Relaxed structures from a DFT study of BCl adsorbed on Mo(110)

They can include metastable forms and reference structures, such as a clean host or a free molecule. Learned potentials proposed many of the starting structures, and made any amorphous part.

A slab (BClMo64), relaxed in rev-vdW-DF2 with the first 32 atoms held:
66
Lattice="10.9074 0 0 -3.6358 10.2836 0 0 0 22.5" pbc="T T F"
Mo 0 0 6
Mo 2.727 0 6
Mo 5.454 0 6
Mo 8.181 0 6
Mo -0.909 2.571 6
Mo 1.818 2.571 6
Mo 4.545 2.571 6
Mo 7.272 2.571 6
Mo -1.818 5.142 6
Mo 0.909 5.142 6
Mo 3.636 5.142 6
Mo 6.363 5.142 6
Mo -2.727 7.713 6
Mo 0 7.713 6
Mo 2.727 7.713 6
Mo 5.454 7.713 6
Mo 0.909 1.285 8.226
Mo 3.636 1.285 8.226
Mo 6.363 1.285 8.226
Mo 9.089 1.285 8.226
Mo 0 3.856 8.226
Mo 2.727 3.856 8.226
Mo 5.454 3.856 8.226
Mo 8.181 3.856 8.226
Mo -0.909 6.427 8.226
Mo 1.818 6.427 8.226
Mo 4.545 6.427 8.226
Mo 7.272 6.427 8.226
Mo -1.818 8.998 8.226
Mo 0.909 8.998 8.226
Mo 3.636 8.998 8.226
Mo 6.363 8.998 8.226
Mo 1.817 2.57 10.445
Mo 3.657 5.172 10.423
Mo 2.716 0.008 10.472
Mo 5.442 0.008 10.47
Mo 8.171 0.001 10.465
Mo -0.898 2.564 10.472
Mo 4.542 2.576 10.476
Mo 7.274 2.571 10.457
Mo -1.806 5.133 10.47
Mo 0.915 5.141 10.476
Mo 6.37 5.137 10.462
Mo -2.722 7.704 10.465
Mo 0 7.715 10.457
Mo 2.72 7.718 10.462
Mo 5.459 7.72 10.465
Mo 7.26 10.266 10.458
Mo 0.857 1.213 12.646
Mo 3.61 1.322 12.642
Mo 6.355 1.287 12.605
Mo 9.037 1.289 12.596
Mo 0.043 3.844 12.643
Mo 5.477 3.848 12.602
Mo 2.757 3.898 12.633
Mo 8.206 3.852 12.601
Mo -0.905 6.42 12.605
Mo 1.801 6.446 12.602
Mo 4.538 6.417 12.586
Mo 7.268 6.425 12.599
Mo -1.797 8.95 12.596
Mo 0.896 9.02 12.601
Mo 3.634 8.994 12.599
Mo 6.346 8.975 12.589
B 1.846 2.612 14.028
Cl 1.147 1.63 15.372

A slab (BClMo64), relaxed in rev-vdW-DF2 with the first 32 atoms held:
66
Lattice="10.9074 0 0 -3.6358 10.2836 0 0 0 22.5" pbc="T T F"
Mo 0 0 6
Mo 2.727 0 6
Mo 5.454 0 6
Mo 8.181 0 6
Mo -0.909 2.571 6
Mo 1.818 2.571 6
Mo 4.545 2.571 6
Mo 7.272 2.571 6
Mo -1.818 5.142 6
Mo 0.909 5.142 6
Mo 3.636 5.142 6
Mo 6.363 5.142 6
Mo -2.727 7.713 6
Mo 0 7.713 6
Mo 2.727 7.713 6
Mo 5.454 7.713 6
Mo 0.909 1.285 8.226
Mo 3.636 1.285 8.226
Mo 6.363 1.285 8.226
Mo 9.089 1.285 8.226
Mo 0 3.856 8.226
Mo 2.727 3.856 8.226
Mo 5.454 3.856 8.226
Mo 8.181 3.856 8.226
Mo -0.909 6.427 8.226
Mo 1.818 6.427 8.226
Mo 4.545 6.427 8.226
Mo 7.272 6.427 8.226
Mo -1.818 8.998 8.226
Mo 0.909 8.998 8.226
Mo 3.636 8.998 8.226
Mo 6.363 8.998 8.226
Mo 4.545 2.571 10.449
Mo 6.379 5.164 10.436
Mo -0.925 10.261 10.436
Mo 5.451 0 10.471
Mo 8.169 0.008 10.476
Mo 10.9 0.002 10.463
Mo -0.909 2.571 10.459
Mo 1.818 2.567 10.471
Mo 7.271 2.574 10.471
Mo -1.81 5.14 10.463
Mo 0.92 5.134 10.476
Mo 3.639 5.142 10.471
Mo -2.727 7.713 10.461
Mo 0.004 7.706 10.463
Mo 2.727 7.713 10.459
Mo 5.449 7.72 10.463
Mo 3.601 1.235 12.607
Mo 0.879 1.305 12.604
Mo 9.073 1.288 12.6
Mo 8.209 3.838 12.604
Mo 0.016 3.853 12.599
Mo 5.489 3.906 12.607
Mo -0.921 6.435 12.601
Mo 1.827 6.413 12.6
Mo 4.517 6.45 12.605
Mo 7.266 6.419 12.584
Mo -1.812 9.006 12.584
Mo 0.936 8.976 12.605
Mo 3.627 9.013 12.601
Mo 6.374 8.991 12.601
Mo 6.305 1.325 12.666
Mo 2.786 3.816 12.666
B 4.544 2.572 14.076
Cl 4.544 2.571 15.845

A slab (BClMo64), relaxed in rev-vdW-DF2 with the first 32 atoms held:
66
Lattice="10.9074 0 0 -3.6358 10.2836 0 0 0 22.5" pbc="T T F"
Mo 0 0 6
Mo 2.727 0 6
Mo 5.454 0 6
Mo 8.181 0 6
Mo -0.909 2.571 6
Mo 1.818 2.571 6
Mo 4.545 2.571 6
Mo 7.272 2.571 6
Mo -1.818 5.142 6
Mo 0.909 5.142 6
Mo 3.636 5.142 6
Mo 6.363 5.142 6
Mo -2.727 7.713 6
Mo 0 7.713 6
Mo 2.727 7.713 6
Mo 5.454 7.713 6
Mo 0.909 1.285 8.226
Mo 3.636 1.285 8.226
Mo 6.363 1.285 8.226
Mo 9.089 1.285 8.226
Mo 0 3.856 8.226
Mo 2.727 3.856 8.226
Mo 5.454 3.856 8.226
Mo 8.181 3.856 8.226
Mo -0.909 6.427 8.226
Mo 1.818 6.427 8.226
Mo 4.545 6.427 8.226
Mo 7.272 6.427 8.226
Mo -1.818 8.998 8.226
Mo 0.909 8.998 8.226
Mo 3.636 8.998 8.226
Mo 6.363 8.998 8.226
Mo 5.453 -0.001 10.444
Mo 7.293 2.602 10.422
Mo 0.003 0.001 10.457
Mo 8.179 0.006 10.477
Mo -0.902 2.567 10.462
Mo 1.83 2.562 10.47
Mo 4.551 2.571 10.476
Mo -1.812 5.15 10.466
Mo 0.914 5.133 10.465
Mo 3.635 5.145 10.457
Mo 6.356 5.147 10.462
Mo -0.012 7.696 10.458
Mo 2.717 7.721 10.472
Mo 5.442 7.721 10.47
Mo 8.171 7.714 10.465
Mo -0.898 10.277 10.472
Mo 0.935 1.28 12.601
Mo 3.68 1.273 12.643
Mo 6.394 1.329 12.632
Mo 9.114 1.277 12.602
Mo 8.174 3.847 12.587
Mo -0.004 3.855 12.598
Mo 2.731 3.85 12.605
Mo 5.438 3.876 12.602
Mo -0.925 6.404 12.59
Mo 1.839 6.38 12.596
Mo 4.532 6.449 12.601
Mo 7.271 6.423 12.599
Mo 0.859 8.928 12.646
Mo -1.869 9.002 12.596
Mo 3.61 9.036 12.643
Mo 6.356 9 12.605
B 5.486 0.043 14.028
Cl 1.168 9.344 15.381

A slab (BClMo64), relaxed in rev-vdW-DF2 with the first 32 atoms held:
66
Lattice="10.9074 0 0 -3.6358 10.2836 0 0 0 22.5" pbc="T T F"
Mo 0 0 6
Mo 2.727 0 6
Mo 5.454 0 6
Mo 8.181 0 6
Mo -0.909 2.571 6
Mo 1.818 2.571 6
Mo 4.545 2.571 6
Mo 7.272 2.571 6
Mo -1.818 5.142 6
Mo 0.909 5.142 6
Mo 3.636 5.142 6
Mo 6.363 5.142 6
Mo -2.727 7.713 6
Mo 0 7.713 6
Mo 2.727 7.713 6
Mo 5.454 7.713 6
Mo 0.909 1.285 8.226
Mo 3.636 1.285 8.226
Mo 6.363 1.285 8.226
Mo 9.089 1.285 8.226
Mo 0 3.856 8.226
Mo 2.727 3.856 8.226
Mo 5.454 3.856 8.226
Mo 8.181 3.856 8.226
Mo -0.909 6.427 8.226
Mo 1.818 6.427 8.226
Mo 4.545 6.427 8.226
Mo 7.272 6.427 8.226
Mo -1.818 8.998 8.226
Mo 0.909 8.998 8.226
Mo 3.636 8.998 8.226
Mo 6.363 8.998 8.226
Mo 8.197 0.022 10.436
Mo 0.893 5.119 10.436
Mo 2.727 7.713 10.449
Mo 5.457 0.001 10.471
Mo -0.909 2.571 10.461
Mo 1.822 2.564 10.463
Mo 4.545 2.571 10.459
Mo 7.267 2.578 10.463
Mo 3.633 5.141 10.471
Mo 9.082 5.144 10.463
Mo 6.351 5.15 10.476
Mo -2.727 7.713 10.459
Mo 0.001 7.71 10.471
Mo 5.453 7.716 10.471
Mo -3.628 10.282 10.463
Mo -0.898 10.276 10.476
Mo 0.897 1.294 12.602
Mo 3.644 1.271 12.599
Mo 6.336 1.307 12.605
Mo 9.083 1.277 12.584
Mo 2.755 3.835 12.605
Mo 8.191 3.849 12.601
Mo 0.006 3.865 12.584
Mo 5.445 3.871 12.6
Mo -0.938 6.446 12.605
Mo 1.782 6.377 12.607
Mo 7.255 6.431 12.6
Mo -1.801 8.995 12.599
Mo 3.672 9.049 12.608
Mo 6.393 8.979 12.605
Mo 4.486 6.469 12.665
Mo 0.966 8.958 12.666
B 2.722 7.715 14.076
Cl 2.724 7.713 15.846
